Relaxed surfaces of Ca6Mg23 (Fm-3m)

Miller indices refer to the conventional cell with roughly a = 14.4 Å. A slab's termination, or an adsorbate's site, needn't be the most stable one. Unless it was free, the lattice is the bulk crystal's, which may come from another functional.

A (100) slab (12 Ca and 46 Mg atoms), relaxed in PBEsol with the first 24 atoms held:
58
Lattice="10.2294 0 0 0 10.2294 0 0 0 27.7427" pbc="T T F"
Mg 2.557 2.557 11.127
Mg 7.672 2.557 11.127
Mg 2.557 7.672 11.127
Mg 7.672 7.672 11.127
Ca 5.115 5.115 11.808
Mg 5.115 1.608 12.263
Mg 1.608 5.115 12.263
Mg 8.622 5.115 12.263
Mg 5.115 8.622 12.263
Mg 2.466 0 12.999
Mg 7.763 0 12.999
Mg 0 2.466 12.999
Mg 0 7.763 12.999
Mg 0 0 14.743
Mg 5.115 0 14.743
Ca 3.039 3.039 14.743
Ca 7.19 3.039 14.743
Mg 0 5.115 14.743
Ca 3.039 7.19 14.743
Ca 7.19 7.19 14.743
Mg 2.466 0 16.487
Mg 7.763 0 16.487
Mg 0 2.466 16.487
Mg 0 7.763 16.487
Mg 5.115 0 7.415
Mg 0 5.115 7.415
Mg 5.115 5.115 7.42
Ca 2.151 2.151 7.654
Ca 8.078 2.151 7.654
Ca 2.151 8.078 7.654
Ca 8.078 8.078 7.654
Mg 5.115 2.703 9.279
Mg 2.703 5.115 9.279
Mg 7.526 5.115 9.279
Mg 5.115 7.526 9.279
Mg 3.517 0 9.953
Mg 6.713 0 9.953
Mg 0 3.517 9.953
Mg 0 6.713 9.953
Ca 0 0 10.409
Mg 5.115 1.614 17.191
Mg 1.614 5.115 17.191
Mg 8.615 5.115 17.191
Mg 5.115 8.615 17.191
Ca 5.115 5.115 17.463
Mg 2.508 2.508 18.362
Mg 7.722 2.508 18.362
Mg 2.508 7.722 18.362
Mg 7.722 7.722 18.362
Ca 0 0 18.896
Mg 3.595 0 19.57
Mg 6.635 0 19.57
Mg 0 3.595 19.57
Mg 0 6.635 19.57
Mg 5.115 2.841 20
Mg 2.841 5.115 20
Mg 7.388 5.115 20
Mg 5.115 7.388 20

A (100) slab (12 Ca and 46 Mg atoms), relaxed in PBEsol with the first 25 atoms held:
58
Lattice="10.2294 0 0 0 10.2294 0 0 0 29.4865" pbc="T T F"
Ca 5.115 5.115 11.808
Mg 5.115 1.608 12.263
Mg 1.608 5.115 12.263
Mg 8.622 5.115 12.263
Mg 5.115 8.622 12.263
Mg 2.466 0 12.999
Mg 7.763 0 12.999
Mg 0 2.466 12.999
Mg 0 7.763 12.999
Mg 0 0 14.743
Mg 5.115 0 14.743
Ca 3.039 3.039 14.743
Ca 7.19 3.039 14.743
Mg 0 5.115 14.743
Ca 3.039 7.19 14.743
Ca 7.19 7.19 14.743
Mg 2.466 0 16.487
Mg 7.763 0 16.487
Mg 0 2.466 16.487
Mg 0 7.763 16.487
Mg 5.115 1.608 17.223
Mg 1.608 5.115 17.223
Mg 8.622 5.115 17.223
Mg 5.115 8.622 17.223
Ca 5.115 5.115 17.678
Mg 5.115 0 7.448
Mg 0 5.115 7.448
Ca 2.025 2.025 7.713
Ca 8.204 2.025 7.713
Ca 2.025 8.204 7.713
Ca 8.204 8.204 7.713
Mg 5.115 2.742 9.221
Mg 2.742 5.115 9.221
Mg 7.487 5.115 9.221
Mg 5.115 7.487 9.221
Mg 3.533 0 9.992
Mg 6.696 0 9.992
Mg 0 3.533 9.992
Mg 0 6.696 9.992
Ca 0 0 10.462
Mg 2.572 2.572 11.125
Mg 7.658 2.572 11.125
Mg 2.572 7.658 11.125
Mg 7.658 7.658 11.125
Mg 2.518 2.518 18.371
Mg 7.711 2.518 18.371
Mg 2.518 7.711 18.371
Mg 7.711 7.711 18.371
Ca 0 0 18.892
Mg 3.581 0 19.57
Mg 6.648 0 19.57
Mg 0 3.581 19.57
Mg 0 6.648 19.57
Mg 5.115 2.726 20.144
Mg 2.726 5.115 20.144
Mg 7.503 5.115 20.144
Mg 5.115 7.503 20.144
Mg 5.115 5.115 21.918

A (111) slab (12 Ca and 46 Mg atoms), relaxed in PBEsol with the first 29 atoms held:
58
Lattice="10.2294 0 0 -5.1147 8.8589 0 0 0 31.4486" pbc="T T F"
Mg 5.115 0.105 11.835
Mg 2.649 4.377 11.835
Mg 7.581 4.377 11.835
Mg 0 5.906 12.723
Mg 0 2.953 12.842
Mg 5.115 2.953 12.842
Mg -2.557 7.382 12.842
Mg 2.557 7.382 12.842
Mg 0 0 12.961
Mg 2.649 1.529 13.849
Mg 7.581 1.529 13.849
Mg 5.115 5.801 13.849
Ca -2.075 4.708 15.323
Ca 2.075 4.708 15.323
Ca 0 8.302 15.323
Mg 0 1.856 15.586
Mg -3.507 7.931 15.586
Mg 3.507 7.931 15.586
Mg 5.115 2.953 15.862
Mg 2.557 1.476 17.018
Mg 7.672 1.476 17.018
Mg 5.115 5.906 17.018
Mg 0 0 18.174
Mg 5.115 1.097 18.45
Mg 3.507 3.881 18.45
Mg 6.722 3.881 18.45
Ca 0 3.509 18.713
Ca -2.075 7.104 18.713
Ca 2.075 7.104 18.713
Mg 0 5.906 7.73
Mg 5.115 0.155 8.674
Mg 2.691 4.352 8.674
Mg 7.538 4.352 8.674
Mg 5.115 2.953 9.854
Mg 0 4.021 10.054
Mg -1.632 6.848 10.054
Mg 1.632 6.848 10.054
Ca 2.143 1.237 10.467
Ca 8.086 1.237 10.467
Ca 5.115 6.384 10.467
Mg 2.405 1.388 20.152
Mg 7.825 1.388 20.152
Mg 5.115 6.082 20.152
Mg 5.115 2.953 20.997
Mg 5.115 0.014 21.213
Mg 2.569 4.423 21.213
Mg 7.66 4.423 21.213
Mg 0 5.906 21.249
Mg 0 0 21.537
Mg 0 2.927 22.166
Mg -2.58 7.395 22.166
Mg 2.58 7.395 22.166
Ca 3 1.732 23.456
Ca 7.23 1.732 23.456
Ca 5.115 5.395 23.456
Mg -1.554 5.009 23.977
Mg 1.554 5.009 23.977
Mg 0 7.701 23.977

A (110) slab (12 Ca and 46 Mg atoms), relaxed in PBEsol with the first 27 atoms held:
58
Lattice="10.2294 0 0 0 14.4665 0 0 0 23.6417" pbc="T T F"
Mg 5.115 0 11.017
Mg 3.507 2.48 11.017
Mg 6.722 2.48 11.017
Ca 0 2.935 11.017
Mg 2.466 5.489 11.017
Mg 7.763 5.489 11.017
Mg 0 7.233 11.017
Mg 5.115 7.233 11.017
Mg 2.466 8.977 11.017
Mg 7.763 8.977 11.017
Ca 0 11.531 11.017
Mg 3.507 11.987 11.017
Mg 6.722 11.987 11.017
Mg 5.115 4.753 12.625
Mg 5.115 9.713 12.625
Ca 2.075 0 13.092
Ca 8.154 0 13.092
Mg 0 5.489 13.483
Mg 0 8.977 13.483
Mg 2.557 3.617 13.574
Mg 7.672 3.617 13.574
Mg 2.557 10.85 13.574
Mg 7.672 10.85 13.574
Mg 5.115 1.744 13.666
Mg 5.115 12.723 13.666
Ca 3.039 7.233 14.056
Ca 7.19 7.233 14.056
Mg 0 2.148 7.612
Mg 0 12.318 7.612
Ca 2.943 7.233 8.191
Ca 7.287 7.233 8.191
Mg 5.115 1.688 8.389
Mg 2.487 3.602 8.396
Mg 7.743 3.602 8.396
Mg 2.487 10.864 8.396
Mg 7.743 10.864 8.396
Mg 5.115 12.779 8.389
Mg 0 5.472 8.548
Mg 0 8.994 8.548
Ca 2.124 0 9.106
Ca 8.106 0 9.106
Mg 5.115 4.722 9.352
Mg 5.115 9.744 9.352
Mg 0 2.49 14.545
Mg 0 11.977 14.545
Mg 2.632 1.68 16.023
Mg 7.597 1.68 16.023
Ca 5.115 4.138 16
Ca 5.115 10.329 16
Mg 2.632 12.786 16.023
Mg 7.597 12.786 16.023
Mg 0 0 16.078
Mg 0 7.233 16.092
Mg 5.115 0 16.22
Mg 1.597 4.669 16.242
Mg 8.633 4.669 16.242
Mg 1.597 9.797 16.242
Mg 8.633 9.797 16.242

A (331) slab (24 Ca and 92 Mg atoms), relaxed in PBEsol with the first 58 atoms held:
116
Lattice="10.2294 0 0 5.1147 22.2944 0 0 0 29.9044" pbc="T T F"
Ca 3.039 8.69 11.708
Ca 7.19 8.69 11.708
Mg 7.763 21.771 11.747
Mg 12.695 21.771 11.747
Mg 10.229 10.519 11.866
Mg 10.229 3.956 12.343
Ca 10.229 19.284 12.333
Mg 6.722 18.841 12.438
Mg 13.736 18.841 12.438
Mg 5.115 11.432 12.532
Mg 10.229 7.124 12.666
Mg 2.557 5.28 13.007
Mg 7.672 5.28 13.007
Mg 5.115 16.427 13.007
Mg 5.115 3.436 13.348
Mg 5.115 21.423 13.481
Mg 3.507 14.014 13.576
Mg 6.722 14.014 13.576
Mg 5.115 6.605 13.67
Ca 10.229 13.571 13.68
Mg 5.115 0.042 14.148
Ca 2.075 1.871 14.306
Ca 8.154 1.871 14.306
Mg 7.763 11.084 14.266
Mg 12.695 11.084 14.266
Mg 5.115 9.387 14.666
Mg 10.229 9.387 14.666
Mg 7.672 20.534 14.666
Mg 12.787 20.534 14.666
Ca 8.154 16.904 15.027
Ca 12.305 16.904 15.027
Mg 2.466 7.69 15.066
Mg 7.763 7.69 15.066
Mg 5.115 18.732 15.185
Ca 10.229 5.204 15.652
Mg 5.115 12.17 15.662
Mg 3.507 4.76 15.757
Mg 6.722 4.76 15.757
Mg 10.229 19.646 15.851
Mg 5.115 15.338 15.985
Mg 5.115 2.347 16.326
Mg 7.672 13.494 16.326
Mg 12.787 13.494 16.326
Mg 10.229 11.65 16.666
Mg 5.115 7.342 16.8
Mg 8.622 22.228 16.894
Mg 11.837 22.228 16.894
Mg 10.229 14.818 16.989
Ca 5.115 21.784 16.999
Mg 10.229 8.256 17.467
Ca 3.039 10.084 17.624
Ca 7.19 10.084 17.624
Mg 7.581 19.298 17.585
Mg 12.878 19.298 17.585
Mg 2.557 6.454 17.985
Mg 7.672 6.454 17.985
Mg 5.115 17.601 17.985
Mg 10.229 17.601 17.985
Mg 10.229 5.803 7.717
Mg 2.708 3.98 8.035
Mg 7.522 3.98 8.035
Ca 2.155 0.49 8.6
Ca 8.075 0.49 8.6
Mg 5.115 2.191 8.555
Mg 10.229 3.183 9.15
Mg 10.229 17.766 9.208
Mg 10.229 21.165 9.35
Mg 7.731 19.327 9.629
Mg 12.728 19.327 9.629
Mg 10.229 8.353 9.726
Mg 5.115 17.459 10.071
Mg 1.635 5.815 10.219
Mg 8.594 5.815 10.219
Mg 10.229 13.476 10.194
Mg 5.115 20.62 10.306
Ca 5.115 5.209 10.416
Mg 5.115 14.162 10.852
Mg 2.654 2.86 10.994
Mg 7.575 2.86 10.994
Ca 8.111 15.968 11.133
Ca 12.348 15.968 11.133
Mg 10.229 1.155 11.319
Mg 7.72 12.3 11.274
Mg 12.739 12.3 11.274
Mg 5.115 1.157 11.353
Ca 2.028 2.809 18.257
Ca 8.202 2.809 18.257
Mg 7.625 15.906 18.35
Mg 12.834 15.906 18.35
Mg 5.115 4.566 18.538
Ca 5.115 13.533 18.823
Mg 10.229 20.421 18.935
Mg 10.229 5.583 19.171
Mg 8.634 13.052 19.194
Mg 11.825 13.052 19.194
Mg 5.115 1.373 19.283
Mg 10.229 10.522 19.601
Mg 7.683 21.718 19.634
Mg 12.776 21.718 19.634
Mg 5.115 19.915 19.959
Ca 5.115 7.485 20.24
Mg 10.229 15.553 20.173
Mg 10.229 0.764 20.295
Mg 8.628 8.079 20.342
Mg 11.831 8.079 20.342
Mg 2.644 5.098 20.773
Mg 7.586 5.098 20.773
Ca 8.143 18.378 20.766
Ca 12.315 18.378 20.766
Mg 10.229 3.523 21.24
Mg 2.634 1.887 21.534
Mg 7.596 1.887 21.534
Mg 5.115 3.567 21.512
Ca 10.229 21.798 22.082
Mg 6.67 21.271 22.388
Mg 13.788 21.271 22.388

A (100) slab (24 Ca and 92 Mg atoms), relaxed in PBEsol:
116
Lattice="10.2294 0 0 0 20.4588 0 0 0 29.4865" pbc="T T F"
Mg 5.115 0.002 7.511
Mg 0 15.603 7.458
Mg 5.115 15.695 7.488
Ca 2.178 18.33 7.732
Ca 8.051 18.33 7.732
Ca 2.1 1.911 7.789
Ca 8.129 1.911 7.789
Mg 5.115 2.758 9.291
Mg 5.115 13.059 9.296
Mg 2.693 15.302 9.267
Mg 7.536 15.302 9.267
Mg 2.83 5.085 9.379
Mg 7.4 5.085 9.379
Mg 5.115 7.383 9.443
Mg 5.115 17.837 9.433
Mg 0 3.608 9.828
Mg 0 6.634 9.835
Mg 3.604 10.221 9.838
Mg 6.625 10.221 9.838
Mg 0 13.761 9.918
Mg 0 16.939 10.059
Mg 3.536 20.449 10.072
Mg 6.694 20.449 10.072
Ca 0 10.217 10.521
Ca 0 20.443 10.478
Mg 2.523 2.559 11.149
Mg 7.706 2.559 11.149
Mg 2.518 7.709 11.067
Mg 7.711 7.709 11.067
Mg 2.541 12.727 11.078
Mg 7.688 12.727 11.078
Mg 2.556 17.879 11.209
Mg 7.674 17.879 11.209
Ca 5.115 15.328 11.932
Ca 5.115 5.122 12.006
Mg 5.115 11.831 12.246
Mg 5.115 1.643 12.27
Mg 1.596 5.14 12.257
Mg 8.633 5.14 12.257
Mg 5.115 8.628 12.275
Mg 1.611 15.29 12.264
Mg 8.619 15.29 12.264
Mg 5.115 18.848 12.355
Mg 0 7.775 12.94
Mg 2.466 10.22 12.944
Mg 7.764 10.22 12.944
Mg 2.449 0.009 13.024
Mg 7.78 0.009 13.024
Mg 0 2.499 12.978
Mg 0 12.652 12.957
Mg 0 17.984 13.055
Mg 0 0.043 14.743
Mg 5.115 0.078 14.743
Ca 2.987 3.055 14.743
Ca 7.242 3.055 14.743
Mg 0 5.148 14.743
Ca 2.985 7.247 14.743
Ca 7.245 7.247 14.743
Mg 0 10.203 14.743
Mg 5.115 10.235 14.743
Ca 3.013 13.197 14.743
Ca 7.216 13.197 14.743
Mg 0 15.284 14.743
Ca 3.001 17.4 14.743
Ca 7.229 17.4 14.743
Mg 0 17.984 16.432
Mg 2.449 0.009 16.463
Mg 7.78 0.009 16.463
Mg 0 2.499 16.508
Mg 0 7.775 16.546
Mg 2.466 10.22 16.542
Mg 7.764 10.22 16.542
Mg 0 12.652 16.529
Mg 5.115 18.848 17.132
Mg 5.115 1.643 17.217
Mg 1.596 5.14 17.23
Mg 8.633 5.14 17.23
Mg 5.115 8.628 17.212
Mg 5.115 11.831 17.241
Mg 1.611 15.29 17.223
Mg 8.619 15.29 17.223
Ca 5.115 5.122 17.481
Ca 5.115 15.328 17.554
Mg 2.523 2.559 18.338
Mg 7.706 2.559 18.338
Mg 2.556 17.879 18.278
Mg 7.674 17.879 18.278
Mg 2.518 7.709 18.419
Mg 7.711 7.709 18.419
Mg 2.541 12.727 18.409
Mg 7.688 12.727 18.409
Ca 0 10.217 18.965
Ca 0 20.443 19.009
Mg 0 16.939 19.428
Mg 3.536 20.449 19.415
Mg 6.694 20.449 19.415
Mg 3.604 10.221 19.648
Mg 6.625 10.221 19.648
Mg 0 13.761 19.568
Mg 0 3.608 19.658
Mg 0 6.634 19.652
Mg 5.115 7.383 20.043
Mg 2.83 5.085 20.107
Mg 7.4 5.085 20.107
Mg 5.115 17.837 20.054
Mg 5.115 2.758 20.195
Mg 5.115 13.059 20.19
Mg 2.693 15.302 20.22
Mg 7.536 15.302 20.22
Ca 2.1 1.911 21.697
Ca 8.129 1.911 21.697
Ca 2.178 18.33 21.754
Ca 8.051 18.33 21.754
Mg 5.115 0.002 21.975
Mg 0 15.603 22.029
Mg 5.115 15.695 21.998
